Relaxed structures: amorphous Ge25In20As6Se49

A learned potential made each cell by melting and quenching, and DFT then relaxed it at 0 K.

A cell of the glass, with its volume free (6 As, 25 Ge, 20 In and 49 Se atoms), relaxed in r2SCAN+rVV10:
100
Lattice="13.8864 0 0 0 13.8864 0 0 0 13.8864" pbc="T T T"
Se 8.063 9.125 0.12
Se 12.142 5.365 0.343
Se 4.782 7.186 0.647
Ge 6.292 1.663 0.749
Se 0.157 11.667 0.658
Ge 0.137 1.981 0.774
Se 7.94 5.01 0.82
Se 10.862 13.162 0.76
Ge 11.479 1.618 0.945
Ge 5.231 13.032 0.968
Se 11.433 9.37 1.096
Se 1.596 7.768 1.17
Se 2.846 3.775 1.311
In 2.276 10.374 1.613
In 12.998 7.458 2.017
In 8.476 12.612 2.004
In 10.208 4.774 2.144
Ge 0.162 13.668 2.153
Ge 5.057 3.341 2.257
In 6.053 5.806 2.633
In 9.033 8.703 2.633
Se 7.737 1.217 2.72
Se 2.445 13.344 2.817
In 2.269 5.798 2.855
Ge 13.307 3.093 3.031
Se 5.898 11.814 2.96
As 10.894 2.478 3.23
Se 13.7 5.447 3.752
Se 10.486 6.815 3.824
Se 9.565 10.946 3.936
Se 6.864 7.911 4.01
Se 3.325 9.901 3.971
As 12.44 13.163 4.102
Se 4.204 2.266 4.231
In 5.814 0.14 4.411
Se 13.355 9.01 4.472
Ge 2.273 11.899 4.761
Se 0.815 2.388 4.906
Se 3.729 6.254 4.947
Se 7.689 4.208 5.13
Ge 13.681 11.293 5.098
In 5.11 4.149 5.825
In 8.597 6.692 5.772
In 1.825 8.261 5.799
Ge 13.338 0.802 5.942
Se 3.574 13.381 6.058
Ge 8.456 10.98 6.161
Se 6.199 10.243 6.255
Ge 9.225 13.404 6.587
Se 6.894 0.35 6.8
Se 9.686 9.035 6.996
Se 11.524 2.03 7.101
Se 12.811 10.978 7.327
Ge 8.304 3.418 7.492
Se 2.722 10.267 7.582
Se 1.324 3.74 7.844
In 5.324 12.161 7.77
Se 9.486 5.507 8.024
Se 5.019 7.024 8.015
As 0.66 0.174 8.094
In 12.543 4.338 8.186
Se 5.566 3.346 8.29
As 12.637 7.025 8.356
Ge 0.957 11.619 8.386
As 1.182 7.23 8.51
Ge 2.794 1.469 8.719
Ge 8.938 13.194 9.084
Ge 4.54 5.188 9.443
In 8.853 9.256 9.492
In 12.43 0.945 9.584
Ge 2.028 5.153 9.625
Ge 5.238 8.87 9.653
Se 3.896 12.953 9.826
Se 7.481 11.455 9.862
Se 7.854 1.139 10.275
Se 10.922 12.85 10.447
Se 7.318 7.395 10.488
Ge 1.451 8.63 10.521
Se 12.026 3.407 10.651
Se 0.614 10.91 10.691
Ge 12.088 7.154 10.768
Ge 1.972 2.067 11.147
Se 11.002 9.419 11.05
Ge 9.598 3.833 11.213
Se 3.58 8.196 11.474
In 5.659 0.048 11.564
Se 5.573 4.658 11.58
As 1.244 4.39 11.793
Se 0.089 0.657 11.873
Se 0.062 7.615 12.169
In 9.326 0.004 12.435
Ge 10.6 5.962 12.44
In 1.975 12.704 12.599
Se 3.475 1.247 12.876
In 3.426 5.386 13.021
In 6.925 6.863 13.059
Ge 10.206 8.368 13.19
Se 9.678 2.467 13.331
Se 7.233 12.429 13.409
Se 4.034 11.218 13.646

A cell of the glass, with its volume free (6 As, 25 Ge, 20 In and 49 Se atoms), relaxed in r2SCAN+rVV10:
100
Lattice="13.9225 0 0 0 13.9225 0 0 0 13.9225" pbc="T T T"
Se 11.368 4.943 0.636
Se 6.088 13.773 0.57
Se 10.107 11.117 0.849
Se 3.725 9.067 0.941
Ge 13.068 13.354 0.945
In 4.863 2.634 1.103
In 7.78 9.976 1.097
As 11.434 9.162 1.163
Se 7.553 3.724 1.342
As 8.181 7.336 1.278
Se 0.133 7.2 1.356
In 13.101 3.182 1.661
Ge 2.447 12.213 1.672
Se 1.737 3.847 2.025
Se 1.057 0.149 2.527
Ge 3.825 7.317 2.659
Se 11.78 1.205 2.879
Ge 10.629 5.606 2.918
Ge 1.578 6.17 2.938
As 9.947 7.994 2.859
Ge 12.909 9.954 3.085
Ge 8.869 3.876 3.309
Se 6.453 10.465 3.324
In 6.405 7.644 3.356
In 1.647 10.418 3.444
Se 8.369 13.756 3.576
Se 4.656 1.981 4.042
Ge 9.771 1.697 4.05
Se 12.6 4.841 4.071
Se 11.711 11.849 4.124
As 4.421 13.49 4.138
In 2.271 2.914 4.469
Se 2.979 8.515 4.68
Se 12.392 8.391 4.853
Ge 8.389 10.15 4.936
In 13.707 13.413 4.926
Se 7.508 4.486 5.217
Ge 6.613 13.515 5.194
Ge 1.008 6.851 5.379
Ge 9.188 6.456 5.732
Se 1.533 11.664 5.818
Se 7.303 8.064 5.914
Se 0.506 1.785 6.073
Se 2.47 4.844 6.23
In 12.396 3.517 6.345
Se 10.274 1.899 6.45
Ge 4.519 6.372 6.386
In 12.123 10.503 6.49
Ge 3.464 13.174 6.524
Se 4.701 10.981 6.689
As 6.952 11.616 6.713
Se 6.497 1.253 7.04
Ge 8.225 3.229 7.385
Se 12.478 12.9 7.568
Se 9.983 9.71 8.019
Se 12.949 5.411 8.102
Se 13.877 9.205 8.148
Se 9.461 5.981 8.175
Se 3.514 7.763 8.182
Se 5.569 4.87 8.275
Ge 7.148 13.316 8.601
In 11.696 7.765 8.773
As 9.603 13.401 8.857
Se 2.785 2.098 9.183
In 7.19 6.747 9.216
Ge 1.759 4.361 9.312
In 13.71 11.494 9.402
Se 6.507 9.275 9.518
Se 12.773 1.634 9.628
Ge 3.75 5.885 9.642
Se 5.228 12.881 9.908
Ge 9.824 11.21 9.988
Se 1.89 12.711 10.337
In 12.486 4.22 10.484
In 10.462 1.096 10.838
In 4.684 1.42 10.786
Se 9.931 3.748 11.023
Se 1.229 8.341 11.249
Ge 8.233 9.665 11.181
In 0.985 1.485 11.263
Se 11.635 7.108 11.312
Se 11.888 11.249 11.307
Se 6.948 2.319 11.487
Se 0.839 4.268 11.745
Se 7.176 5.931 11.739
Ge 4.841 6.639 11.771
In 4.624 9.309 11.876
Ge 2.84 11.419 12.157
Ge 7.433 13.88 12.253
Ge 13.033 8.971 12.444
In 9.284 7.603 12.673
Se 6.738 10.795 12.739
Se 3.086 1.365 13.008
Se 9.708 0.585 13.353
Se 13.177 1.457 13.459
Se 3.799 5.449 13.526
In 2.048 7.433 13.534
In 9.547 3.195 13.615
Se 0.938 11.423 13.742
Ge 3.933 13.109 13.728

A cell of the glass, with its volume free (6 As, 25 Ge, 20 In and 49 Se atoms), relaxed in r2SCAN+rVV10:
100
Lattice="13.8779 0 0 0 13.8779 0 0 0 13.8779" pbc="T T T"
Ge 6.27 6.8 0.407
Se 11.913 8.802 0.419
Ge 12.965 1.358 0.549
In 4.054 1.573 0.456
In 4.751 11.855 0.493
Se 5.744 4.251 0.563
Se 4.965 9.269 0.772
Ge 6.909 1.959 0.907
Se 1.31 4.55 0.894
Ge 0.854 11.688 0.861
Ge 10.554 0.771 0.997
Se 9.425 2.984 0.966
Se 8.565 7.182 1.308
Se 2.696 13.121 1.418
In 7.822 9.804 1.599
Se 11.735 5.218 1.845
Se 6.905 12.595 1.857
Ge 12.651 7.344 2.177
Ge 0.467 2.729 2.359
Se 10.137 11.011 2.527
Se 1 8.131 2.664
Se 2.872 2.489 2.918
In 2.353 5.852 2.868
Se 13.734 11.293 2.964
Ge 9.455 13.421 3.073
Ge 4.27 8.896 3.24
Se 4.823 6.459 3.268
Ge 13.858 13.714 3.426
Se 6.529 2.199 3.484
Se 6.645 9.34 4.05
Ge 6.395 11.738 4.064
Se 8.712 5.261 4.34
Se 11.674 8.013 4.261
Se 11.59 0.29 4.402
Ge 10.173 3.091 4.382
In 4.397 0.902 4.466
As 4.12 12.148 4.662
Ge 0.08 3.376 4.894
In 9.87 10.535 5.07
Se 1.346 5.423 5.312
Ge 7.112 3.705 5.45
In 0.199 7.989 5.486
Se 8.036 12.414 5.621
Se 0.954 13.341 5.731
Se 11.881 3.949 6.014
In 4.377 4.98 6.14
In 10.384 6.369 6.169
Se 8.875 2.032 6.3
Se 12.232 10.968 6.278
As 2.322 9.209 6.539
In 1.454 1.902 6.734
Ge 12.342 13.431 6.734
Se 4.062 2.029 6.773
Se 9.08 8.72 6.777
In 5.043 11.805 7.155
Ge 1.033 11.25 7.477
Se 5.985 7.083 7.76
Se 12.54 7.343 7.775
Ge 8.196 3.213 8.412
Ge 5.531 9.363 8.37
In 11.06 9.618 8.361
Se 6.58 13.651 8.367
Se 9.253 5.549 8.493
Se 3.004 12.416 8.727
Ge 1.822 8.244 8.76
Se 10.069 12.345 8.804
Se 3.213 4.691 8.959
Ge 0.599 5.912 9.138
As 0.452 2.254 9.208
Ge 11.368 4.813 9.607
Se 10.277 2.437 9.718
Se 7.522 9.964 9.679
As 0.035 13.724 9.728
Se 0.462 10.03 9.841
In 4.677 0.567 9.99
Ge 2.797 2.51 10.022
In 5.149 6.213 10.147
Se 3.857 8.749 10.184
Ge 7.931 12.449 10.171
In 11.391 13.834 10.59
Se 11.048 9.41 10.998
In 2.444 11.402 11.273
Se 6.62 2.251 11.503
Se 0.574 6.365 11.679
Se 7.161 7.107 11.828
Se 4.986 12.31 11.783
As 1.307 13.764 11.837
Ge 6.407 9.603 11.931
Se 10.426 5.4 11.958
In 13.411 8.735 12.042
Ge 5.224 4.157 12.057
In 9.267 2.757 12.188
Se 2.926 3.289 12.296
Se 13.084 2.586 12.377
Se 9.675 0.075 12.652
In 9.656 7.965 12.83
Se 8.489 10.465 13.017
In 12.744 4.982 13.293
As 13.368 13.037 13.26
Se 1.686 9.85 13.439

A cell of the glass, with its volume free (6 As, 25 Ge, 20 In and 49 Se atoms), relaxed in r2SCAN+rVV10:
100
Lattice="13.9595 0 0 0 13.9595 0 0 0 13.9595" pbc="T T T"
Se 2.421 12.551 0.031
Se 5.387 6.01 0.075
In 4.619 8.733 0.102
In 0.221 6.83 0.472
Ge 7.597 5.268 0.708
Se 3.377 2.445 0.924
Se 7.453 2.879 0.874
Se 6.008 13.446 1.244
Ge 0.334 12.422 1.383
In 13.113 2.785 1.532
Se 2.463 7.326 1.711
In 3.457 4.931 1.873
Ge 3.961 12.275 1.884
Se 10.704 0.819 1.997
Se 8.591 10.558 2.206
Ge 11.028 4.816 2.257
Ge 12.241 9.34 2.303
Se 4.496 10.091 2.425
In 5.528 1.841 2.48
Se 8.686 6.292 2.595
As 11.471 12.604 2.652
Se 12.741 6.693 2.784
Ge 0.537 0.512 2.915
Se 0.572 10.352 2.857
Se 1.373 4.092 3.576
Se 5.191 4.177 3.788
Ge 2.651 13.408 3.75
As 9.51 11.923 3.96
In 7.707 9.215 4.197
In 10.283 1.694 4.431
Ge 0.891 6.412 4.416
As 12.999 13.181 4.482
Se 11.128 4.124 4.591
Se 4.373 0.817 4.679
In 7.254 5.54 4.677
Se 5.673 7.654 4.678
Se 7.721 1.677 4.916
As 11.008 10.313 5.177
In 3.038 3.053 5.345
Ge 0.042 10.94 5.3
As 9.873 8.136 5.437
Se 2.459 11.989 5.681
Se 6.393 11.012 5.878
Se 11.65 0.244 6.138
Se 13.745 5.567 6.545
Se 2.496 8.319 6.489
Se 1.265 1.624 6.809
Ge 7.632 0.545 7.025
Se 7.814 5.213 7.154
In 6.289 8.522 7.167
Ge 8.137 12.062 7.162
Se 3.628 4.774 7.253
In 10.767 4.041 7.525
As 8.934 8.806 7.612
Ge 10.389 10.991 7.574
Ge 2.814 13.8 7.627
Ge 0.657 7.444 7.696
Se 13.196 9.305 8.039
Se 5.561 1.091 8.094
In 5.883 3.69 8.07
Se 9.392 1.4 8.448
Ge 3.95 8.508 8.416
In 1.501 3.738 8.626
Se 4.194 10.858 9.047
Se 11.462 6.366 9.336
Se 13.057 2.945 9.584
Se 7.441 12.153 9.588
Se 1.222 6.351 9.763
Ge 9.49 7.658 9.75
Se 11.75 13.247 9.865
Se 1.319 12.79 10.246
Ge 6.283 10.034 10.342
Se 2.848 2.369 10.529
Ge 3.522 7.062 10.489
Ge 13.06 9.028 10.483
In 8.25 2.249 10.631
Se 6.464 4.097 10.57
Se 10.601 9.702 10.591
Ge 13.207 11.629 10.872
In 0.527 1.315 11.121
In 9.607 12.519 11.148
Ge 7.457 7.117 11.288
In 12.157 4.817 11.369
In 3.074 11.106 11.506
In 3.27 4.644 12.218
Se 2.481 8.603 12.181
Se 10.069 3.4 12.25
Se 8.094 0.386 12.483
Ge 8.957 5.559 12.62
Se 5.49 10.99 12.567
Ge 5.588 0.141 12.736
Se 0.273 4.641 13.039
Se 12.981 0.925 13.184
Ge 5.326 2.776 13.174
Se 7.892 8.731 13.153
In 10.479 9.137 13.185
Ge 12.904 12.433 13.239
Se 11 6.527 13.388
Se 10.545 11.883 13.622
Se 13.181 9.216 13.857

A cell of the glass, with its volume free (6 As, 25 Ge, 20 In and 49 Se atoms), relaxed in r2SCAN+rVV10:
100
Lattice="13.8708 0 0 0 13.8708 0 0 0 13.8708" pbc="T T T"
Se 6.559 4.75 0.031
Se 5.099 12.311 0.14
Se 3.439 2.265 0.18
Ge 0.564 13.337 0.332
Ge 1.455 5.209 0.41
Ge 11.032 5.258 0.653
Se 3.416 8.58 0.801
Se 7.972 1.163 0.986
Se 10.443 7.736 1.153
Se 0.237 11.075 1.337
In 5.858 9.874 1.392
In 5.196 0.807 1.454
Se 8.393 10.939 1.645
Se 12.391 2.609 2.116
Ge 3.716 4.199 2.051
Se 9.201 4.391 2.13
Ge 12.797 8.184 2.231
Ge 0.063 4.461 2.318
Ge 1.21 1.065 2.604
Se 6.321 7.496 2.712
In 10.712 12.927 2.746
In 8.788 6.849 3.008
Ge 2.287 8.891 2.995
Se 5.701 2.906 3.301
Se 3.406 13.778 3.395
Se 1.871 3.383 3.641
Se 12.954 6.065 3.835
Se 11.949 9.96 3.831
Ge 10.75 3.474 3.932
Se 4.167 10.366 3.911
Ge 0.469 11.11 3.866
Se 9.42 1.442 4.028
Se 3.148 6.775 4.042
Se 13.396 13.52 4.024
Ge 4.92 1.22 4.751
Se 6.675 13.488 4.918
In 5.421 8.314 5.182
Se 10.047 6.627 5.295
Se 7.737 9.964 5.334
In 1.111 6.548 5.589
In 10.332 9.198 5.788
Se 10.391 12.617 6.227
Se 6.034 5.968 6.254
In 3.31 11.305 6.436
In 9.906 1.411 6.596
Se 12.425 2.27 6.604
Se 0.754 10.815 6.775
In 13.181 13.33 6.751
Ge 5.654 12.547 6.894
Ge 4.154 1.795 7.032
Se 1.334 4.285 7.084
Se 2.072 0.581 7.205
Se 8.193 3.38 7.24
Se 3.609 8.751 7.329
In 8.445 6.043 7.352
Se 13.516 7.564 7.479
Ge 7.482 10.95 7.507
Ge 3.641 4.068 8.014
As 10.834 9.712 8.337
Se 5.706 0.569 8.396
Ge 4.876 6.324 8.447
As 9.626 11.85 8.369
Ge 0.084 5.646 8.79
Ge 12.213 2.381 8.964
Ge 9.069 8.066 9.025
Se 6.981 9.29 9.157
Se 10.22 1.122 9.48
Se 11.842 4.673 9.504
In 0.976 11.227 9.477
Se 3.74 11.591 9.504
As 12.674 12.859 9.463
Ge 2.084 0.791 9.648
Ge 4.033 9.07 9.837
In 8.581 3.24 9.884
Se 6.742 5.342 9.865
Se 2.774 3.126 10.078
As 13.613 1.025 10.445
In 12.361 8.118 10.532
Se 1.511 8.818 10.539
In 1.25 5.81 11.167
Se 9.586 7.322 11.267
Ge 3.65 13.328 11.337
Se 6.642 1.897 11.413
Se 8.98 11.927 11.583
Ge 11.532 12.249 11.8
Se 3.76 6.079 11.859
In 4.669 3.649 12.112
In 7.08 6.68 12.095
Se 1.585 12.169 12.204
As 9.995 3.945 12.345
Se 12.239 10.061 12.509
Se 0.538 3.52 12.689
Se 6.548 9.125 12.721
In 12.01 2.281 13.092
Ge 9.107 9.663 13.107
Ge 7.958 2.897 13.181
In 1.345 9.525 13.211
Se 0.037 7.048 13.299
In 7.679 12.675 13.684
As 11.943 13.601 13.836

A cell of the glass, with its volume free (6 As, 25 Ge, 20 In and 49 Se atoms), relaxed in r2SCAN+rVV10:
100
Lattice="13.931 0 0 0 13.931 0 0 0 13.931" pbc="T T T"
Se 10.995 3.9 0.019
In 11.196 10.22 0.007
Se 2.99 4.678 0.316
Se 8.276 0.88 0.525
In 5.305 3.487 0.498
Ge 2.026 1.876 0.784
Se 9.708 7.641 0.827
Se 8.855 11.18 0.82
Se 13.534 6.84 1.234
Se 7.062 5.22 1.301
In 8.747 3.283 1.395
Ge 1.515 13.308 1.511
Ge 5.516 13.323 1.585
Se 11.666 0.504 1.8
In 12.915 4.369 1.822
Se 12.715 10.514 2.229
Se 3.355 11.822 2.319
Se 4.634 1.672 2.386
Ge 11.531 7.311 2.487
In 9.35 13.249 2.529
Se 2.804 7.683 2.618
Se 6.488 8.717 2.744
Ge 13.237 12.901 2.741
Se 0.765 2.82 2.86
In 2.663 4.859 2.956
Se 11.127 5.19 3.633
Ge 10.818 9.436 3.689
Se 6.837 12.891 3.719
Ge 4.856 7.431 3.84
Se 8.811 2.665 3.956
As 5.209 4.988 4.093
Ge 8.443 8.151 4.119
In 6.527 1.51 4.247
In 8.108 5.282 4.644
In 2.991 12.363 4.782
Ge 1.74 8.143 4.904
Se 10.276 12.265 4.938
Ge 12.37 13.361 5.06
Se 1.166 5.659 5.24
Se 1.88 0.718 5.378
Se 11.912 1.811 5.398
Se 11.899 8.454 5.67
Se 4.128 8.307 5.96
Se 7.776 9.704 6.034
Se 1.047 10.998 5.997
Ge 4.615 4.712 6.442
In 12.178 5.526 6.392
Se 5.385 2.367 6.517
Se 4.731 12.161 6.7
Ge 0.264 13.239 6.716
Se 8.415 0.391 7.122
Ge 10.341 1.767 7.189
Se 9.385 4.036 7.189
Ge 2.248 4.854 7.246
In 10.174 9.585 7.251
In 3.682 0.525 7.578
Ge 2.971 10.438 7.648
In 6.594 8.079 7.77
As 0.653 3.102 7.866
Se 6.113 5.543 8.107
Se 12.012 11.093 8.247
Se 0.589 8.251 8.401
Ge 7.249 1.954 8.704
Ge 2.174 6.599 9.022
Se 9.096 7.853 8.988
As 2.036 1.648 9.291
Ge 0.338 13.703 9.328
As 11.373 1.354 9.4
Se 5.849 13.852 9.461
Se 12.041 5.837 9.649
Se 5.324 9.532 9.608
Se 2.056 11.832 9.639
In 9.665 4.632 9.768
In 10.818 12.708 9.822
Ge 13.623 3.82 10.194
Ge 0.383 9.86 10.313
Ge 3.848 7.77 10.41
Se 8.5 11.484 10.399
Se 9.351 2.084 10.571
Se 1.487 5.376 10.965
Ge 9.129 9.158 11.062
As 11.606 9.105 11.518
Ge 5.823 0.403 11.798
In 2.911 2.873 11.805
Se 8.45 5.641 11.843
Se 5.156 6.494 11.886
As 12.421 6.798 11.924
Se 2.238 8.865 11.85
Se 6.116 2.759 12.002
In 6.675 8.592 11.952
Ge 0.27 13.505 12.053
In 3.342 11.326 12.223
Se 11.913 12.419 12.246
Se 3.603 0.025 12.594
In 7.43 12.396 12.8
In 10.995 1.064 12.998
Se 0.08 1.853 13.124
Ge 10.389 6.092 13.084
Se 5.594 10.495 13.426
Se 1.026 11.674 13.675
